Relaxed structures: P42/mnm MgF2(100) on R-3c ZnCO3(10-14)

5 cells of MgF2(100) on 2 of ZnCO3(10-14), with [010] along [1-210]; the film is strained by +1.3% and −3.6% in the plane and +1.0% along its normal. The learned potential PET-MAD placed the film on the substrate, for up to three pairs of terminations. DFT then relaxed up to 6 Å on each side of the interface, with the rest of the substrate held and the rest of the film rigid, and the same atoms of each slab alone.

The strained slab of P42/mnm MgF2(100) alone (80 F and 40 Mg atoms), relaxed in r2SCAN+rVV10:
120
Lattice="4.6472 0 0 0 14.5903 0 0 0 32" pbc="T T F"
F 0.42 1.782 6.864
F 0.422 4.7 6.863
F 0.422 7.619 6.863
F 0.421 10.537 6.864
F 0.423 13.455 6.862
Mg 1.051 0.324 7.854
Mg 1.051 3.242 7.854
Mg 1.051 6.16 7.854
Mg 1.051 9.078 7.854
Mg 1.051 11.996 7.854
F 2.142 1.783 8.695
F 2.142 4.701 8.696
F 2.142 7.619 8.696
F 2.142 10.537 8.696
F 2.142 13.455 8.696
F 4.406 0.323 9.316
F 4.406 3.242 9.316
F 4.406 6.16 9.315
F 4.406 9.078 9.316
F 4.406 11.996 9.316
Mg 3.429 1.783 10.19
Mg 3.429 4.701 10.19
Mg 3.429 7.619 10.19
Mg 3.429 10.537 10.19
Mg 3.429 13.455 10.191
F 2.472 0.324 11.093
F 2.472 3.242 11.092
F 2.472 6.16 11.093
F 2.472 9.078 11.093
F 2.472 11.996 11.093
F 0.153 1.783 11.621
F 0.153 4.701 11.621
F 0.153 7.62 11.621
F 0.153 10.537 11.621
F 0.153 13.456 11.621
Mg 1.099 0.325 12.527
Mg 1.099 3.243 12.527
Mg 1.099 6.161 12.527
Mg 1.099 9.079 12.527
Mg 1.099 11.997 12.527
F 2.033 1.781 13.44
F 2.033 4.699 13.44
F 2.033 7.617 13.44
F 2.033 10.535 13.44
F 2.033 13.453 13.44
F 4.355 0.324 13.929
F 4.355 3.242 13.929
F 4.355 6.16 13.929
F 4.355 9.079 13.929
F 4.355 11.997 13.929
Mg 3.423 1.785 14.843
Mg 3.423 4.704 14.843
Mg 3.423 7.622 14.843
Mg 3.423 10.54 14.843
Mg 3.423 13.458 14.843
F 2.488 0.328 15.757
F 2.488 3.246 15.757
F 2.488 6.164 15.757
F 2.488 9.082 15.757
F 2.488 12 15.757
F 0.166 1.785 16.244
F 0.166 4.703 16.244
F 0.166 7.621 16.244
F 0.166 10.54 16.244
F 0.166 13.458 16.244
Mg 1.099 0.325 17.16
Mg 1.099 3.243 17.16
Mg 1.099 6.161 17.16
Mg 1.099 9.079 17.16
Mg 1.099 11.997 17.16
F 2.033 1.781 18.072
F 2.033 4.699 18.072
F 2.033 7.617 18.072
F 2.033 10.535 18.072
F 2.033 13.453 18.072
F 4.355 0.324 18.561
F 4.355 3.242 18.561
F 4.355 6.16 18.561
F 4.355 9.079 18.561
F 4.355 11.997 18.561
Mg 3.423 1.785 19.475
Mg 3.423 4.704 19.475
Mg 3.423 7.622 19.475
Mg 3.423 10.54 19.475
Mg 3.423 13.458 19.475
F 2.481 0.325 20.387
F 2.481 3.243 20.387
F 2.481 6.161 20.387
F 2.481 9.079 20.387
F 2.481 11.997 20.387
F 0.149 1.784 20.904
F 0.149 4.702 20.904
F 0.149 7.62 20.904
F 0.149 10.538 20.904
F 0.149 13.456 20.904
Mg 1.102 0.325 21.803
Mg 1.102 3.243 21.803
Mg 1.102 6.161 21.803
Mg 1.102 9.079 21.803
Mg 1.102 11.997 21.803
F 2.074 1.784 22.691
F 2.074 4.702 22.691
F 2.074 7.62 22.691
F 2.074 10.538 22.691
F 2.074 13.456 22.691
F 4.461 0.326 23.3
F 4.461 3.244 23.3
F 4.461 6.162 23.3
F 4.461 9.08 23.3
F 4.461 11.998 23.3
Mg 3.374 1.784 24.145
Mg 3.374 4.702 24.145
Mg 3.374 7.62 24.145
Mg 3.374 10.538 24.145
Mg 3.374 13.456 24.145
F 2.762 0.324 25.158
F 2.762 3.242 25.158
F 2.762 6.16 25.158
F 2.762 9.078 25.158
F 2.762 11.996 25.158
